Relaxed surfaces of AgAlMg2Te4 (I-42m)

Miller indices refer to the conventional cell with roughly a = 6.3 Å, c = 12.7 Å. A slab's termination, or an adsorbate's site, needn't be the most stable one. Unless it was free, the lattice is the bulk crystal's, which may come from another functional.

A (110) slab (3 Ag, 3 Al, 6 Mg and 12 Te atoms), relaxed in r2SCAN with the first 8 atoms held:
24
Lattice="7.7234 0 0 -2.3694 7.351 0 0 0 25.8843" pbc="T T F"
Te 3.895 2.788 11.747
Mg 3.862 0 11.864
Mg -1.185 3.675 11.864
Te -1.152 6.464 11.98
Al 0 0 14.137
Te 0.052 2.63 14.137
Ag 2.677 3.675 14.137
Te 2.866 6.495 14.137
Te -1.246 6.532 6.819
Te 3.78 2.872 7.39
Mg 3.363 0.167 7.901
Mg 6.227 4.099 7.901
Ag -2.093 7.15 9.375
Te 0.184 2.734 9.618
Al 2.642 3.701 9.589
Te 2.809 6.337 9.618
Te -1.102 6.428 16.234
Te 3.94 2.756 16.499
Mg -1.124 3.639 16.491
Mg 1.545 7.305 16.491
Ag 7.31 0.301 18.053
Al 2.298 3.951 18.08
Te 0.12 2.893 18.863
Te 2.637 6.35 18.863

A (102) slab (5 Ag, 5 Al, 10 Mg and 20 Te atoms), relaxed in r2SCAN:
40
Lattice="6.4305 0 0 0 17.925 0 0 0 23.5511" pbc="T T F"
Te 4.718 2.329 6.933
Te 4.935 6.839 6.975
Te 4.634 15.584 7.206
Te 4.891 11.013 7.314
Ag 5.937 0.058 7.813
Mg 6.063 4.454 7.837
Al 6.054 8.837 8.025
Mg 6.053 13.439 8.016
Mg 3.424 2.165 9.312
Ag 3.607 6.587 9.43
Al 3.321 15.657 9.42
Te 1.796 17.79 9.401
Te 1.727 4.43 9.625
Te 1.651 8.785 9.592
Mg 3.243 11.088 9.593
Te 1.818 13.462 9.603
Te 4.805 15.628 11.634
Mg 0.118 17.839 11.586
Te 5.028 2.249 11.691
Al 0.217 4.349 11.776
Ag 6.429 13.311 11.776
Te 5.028 6.449 11.861
Te 4.805 10.994 11.917
Mg 0.118 8.783 11.965
Te 1.727 4.268 13.926
Te 1.818 13.161 13.948
Mg 3.243 15.535 13.958
Te 1.651 17.838 13.959
Ag 3.607 2.11 14.121
Al 3.321 10.965 14.131
Mg 3.424 6.533 14.239
Te 1.796 8.832 14.15
Mg 6.053 13.183 15.535
Al 6.054 17.786 15.527
Mg 6.063 4.244 15.714
Ag 5.937 8.639 15.738
Te 4.891 15.609 16.237
Te 4.634 11.039 16.345
Te 4.935 1.859 16.576
Te 4.718 6.368 16.618

A (101) slab (6 Ag, 6 Al, 12 Mg and 24 Te atoms), relaxed in r2SCAN with the first 26 atoms held:
48
Lattice="7.7234 0 0 -2.3694 11.6935 0 0 0 31.5505" pbc="T T F"
Mg 3.862 5.304 11.488
Mg -1.185 11.151 11.488
Te -0.052 1.883 12.104
Te 2.625 7.729 12.104
Ag 5.046 1.226 12.917
Ag 0 7.072 12.917
Te 3.828 3.642 13.73
Te -1.218 9.489 13.73
Mg 1.185 2.994 14.346
Mg 3.862 8.841 14.346
Te -0.189 5.3 15.109
Te 2.488 11.147 15.109
Al 5.046 4.762 15.775
Al 0 10.609 15.775
Te 1.152 1.15 16.441
Te 3.828 6.997 16.441
Mg 6.231 0.683 17.204
Mg 1.185 6.53 17.204
Te 4.995 3.108 17.821
Te -0.052 8.955 17.821
Ag 2.369 2.451 18.634
Ag 5.046 8.298 18.634
Te 1.152 4.868 19.446
Te 3.828 10.715 19.446
Mg 6.231 4.219 20.063
Mg 1.185 10.066 20.063
Te 6.569 2.791 7.843
Te 1.695 8.361 7.78
Ag 7.3 0.33 8.315
Mg -0.535 7.732 9.058
Mg 4.296 2.084 9.226
Te 2.542 4.176 9.297
Te 5.249 9.695 9.474
Al 2.656 9.249 9.949
Al 0.123 3.518 10.028
Te 1.499 11.538 10.736
Te 6.54 5.709 10.769
Te 2.141 0.657 20.804
Te 4.744 6.512 20.796
Al 7.329 0.263 21.511
Al 2.287 5.837 21.608
Te 0.947 8.118 22.08
Te 6.23 2.502 22.252
Mg 3.485 2.482 22.373
Mg 5.934 8.297 22.457
Ag 2.856 9.475 23.258
Te 2.283 4.463 23.716
Te 5.18 10.561 23.758

A (001) slab (3 Ag, 3 Al, 6 Mg and 12 Te atoms), relaxed in r2SCAN:
24
Lattice="6.4305 0 0 0 6.4305 0 0 0 33.1291" pbc="T T F"
Te 4.551 1.584 8.703
Te 1.879 4.847 8.703
Mg 0 3.215 9.658
Ag 0 0 10.115
Al 3.215 3.215 10.202
Te 1.637 1.742 11.822
Te 4.793 4.688 11.822
Mg 3.215 0 13.365
Mg 0 3.215 13.528
Te 4.877 1.501 15.059
Te 1.553 4.929 15.059
Al 0 0 16.565
Ag 3.215 3.215 16.565
Te 1.553 1.501 18.07
Te 4.877 4.929 18.07
Mg 0 3.215 19.601
Mg 3.215 0 19.764
Te 4.793 1.742 21.307
Te 1.637 4.688 21.307
Al 3.215 3.215 22.928
Ag 0 0 23.014
Mg 0 3.215 23.472
Te 1.879 1.584 24.426
Te 4.551 4.847 24.426
